Relaxed crystal structures

Ba3CrS5 (P63/mcm), relaxed in r2SCAN+rVV10:
{"group": "P6_3/mcm", "cell": {"a": 9.161, "c": 6.051}, "sites": [["Ba", "6g", 0.3828, 0, 0.25], ["Cr", "2b", 0, 0, 0], ["S", "4d", "1/3", "2/3", 0], ["S", "6g", 0.788, 0, 0.25]]}

Cs2FeCrS4 (C2), relaxed in r2SCAN+rVV10:
{"group": "C2", "cell": {"a": 7.365, "b": 12.178, "c": 5.557, "beta": 111.8}, "sites": [["Cs", "2a", 0, 0.36, 0], ["Cs", "2b", 0, 0.6556, 0.5], ["Fe", "2a", 0, 1.0069, 0], ["Cr", "2b", 0, 0.0104, 0.5], ["S", "4c", 0.1809, 0.1087, 0.8352], ["S", "4c", 0.8196, 0.9086, 0.651]]}

Cs2MnCrS4 (C2), relaxed in r2SCAN+rVV10:
{"group": "C2", "cell": {"a": 7.441, "b": 12.147, "c": 5.68, "beta": 112.07}, "sites": [["Cs", "2a", 0, 0.353, 0], ["Cs", "2b", 0, 0.6469, 0.5], ["Mn", "2a", 0, -0.0015, 0], ["Cr", "2b", 0, 0.0036, 0.5], ["S", "4c", 0.1826, 0.1034, 0.8204], ["S", "4c", 0.8161, 0.9003, 0.6315]]}

CsCrS2 (Immm), relaxed in r2SCAN+rVV10:
{"group": "Immm", "cell": {"a": 5.674, "b": 7.083, "c": 11.607}, "sites": [["Cs", "4i", 0, 0, 0.3271], ["Cr", "4e", 0.2469, 0, 0], ["S", "4g", 0, 0.2471, 0], ["S", "4j", 0.5, 0, 0.1492]]}

Cs2FeCrS4 (C2/m), relaxed in r2SCAN+rVV10:
{"group": "C2/m", "cell": {"a": 12.843, "b": 7.117, "c": 11.102, "beta": 115.39}, "sites": [["Cs", "4i", 0.3321, 0, 0.1685], ["Cs", "4i", 0.3246, 0, 0.6575], ["Cr", "4i", -0.0016, 0, 0.1269], ["Fe", "4i", -0.0014, 0, 0.3782], ["S", "4g", 0, 0.2396, 0], ["S", "4h", 0, 0.249, 0.5], ["S", "4i", 0.1475, 0, 0.3217], ["S", "4i", 0.8492, 0, 0.174]]}

Cs2CoCrS4 (C2), relaxed in r2SCAN:
{"group": "C2", "cell": {"a": 7.522, "b": 12.406, "c": 5.433, "beta": 111.2}, "sites": [["Cs", "2a", 0, 0.353, 0], ["Cs", "2b", 0, 0.6474, 0.5], ["Co", "2a", 0, 0.0051, 0], ["Cr", "2b", 0, -0.002, 0.5], ["S", "4c", 0.1723, 0.1009, 0.8272], ["S", "4c", 0.8242, 0.9013, 0.6543]]}

Cs2NiCrS4 (C2), relaxed in r2SCAN:
{"group": "C2", "cell": {"a": 7.546, "b": 12.178, "c": 5.228, "beta": 110.14}, "sites": [["Cs", "2a", 0, 0.353, 0], ["Cs", "2b", 0, 0.6477, 0.5], ["Ni", "2a", 0, 0.0016, 0], ["Cr", "2b", 0, 0.0018, 0.5], ["S", "4c", 0.174, 0.1007, 0.8248], ["S", "4c", 0.8273, 0.9023, 0.6521]]}

Cs2CoCrS4 (C2/m), relaxed in r2SCAN+rVV10:
{"group": "C2/m", "cell": {"a": 12.874, "b": 7.105, "c": 10.825, "beta": 114.73}, "sites": [["Cs", "4i", 0.3378, 0, 0.1753], ["Cs", "4i", 0.3223, 0, 0.6549], ["Cr", "4i", 0.9979, 0, 0.1274], ["Co", "4i", 0.9976, 0, 0.3755], ["S", "4g", 0, 0.242, 0], ["S", "4h", 0, 0.2455, 0.5], ["S", "4i", 0.1462, 0, 0.3184], ["S", "4i", 0.8488, 0, 0.17]]}

Rb2CoCrS4 (C2/m), relaxed in r2SCAN+rVV10:
{"group": "C2/m", "cell": {"a": 12.401, "b": 6.841, "c": 10.725, "beta": 115.4}, "sites": [["Rb", "4i", 0.3358, 0, 0.1748], ["Rb", "4i", 0.3197, 0, 0.6525], ["Cr", "4i", 0.9974, 0, 0.1274], ["Co", "4i", 0.9969, 0, 0.375], ["S", "4g", 0, 0.2513, 0], ["S", "4h", 0, 0.2548, 0.5], ["S", "4i", 0.1532, 0, 0.322], ["S", "4i", 0.8405, 0, 0.1662]]}

Cs2CoCrS4 (Fddd), relaxed in r2SCAN+rVV10:
{"group": "Fddd", "origin": 2, "cell": {"a": 5.399, "b": 13.92, "c": 23.97}, "sites": [["Cs", "16g", 0.125, 0.125, 0.3011], ["Co", "8a", 0.125, 0.125, 0.125], ["Cr", "8b", 0.125, 0.125, 0.625], ["S", "32h", 0.382, 0.216, 0.1747]]}

Cs2CoCrS4 (C2), relaxed in r2SCAN+rVV10:
{"group": "C2", "cell": {"a": 7.402, "b": 12.168, "c": 5.407, "beta": 111.56}, "sites": [["Cs", "2a", 0, 0.353, 0], ["Cs", "2b", 0, 0.6456, 0.5], ["Co", "2a", 0, 0.0048, 0], ["Cr", "2b", 0, 0.9973, 0.5], ["S", "4c", 0.1752, 0.1024, 0.8287], ["S", "4c", 0.8218, 0.8986, 0.6537]]}
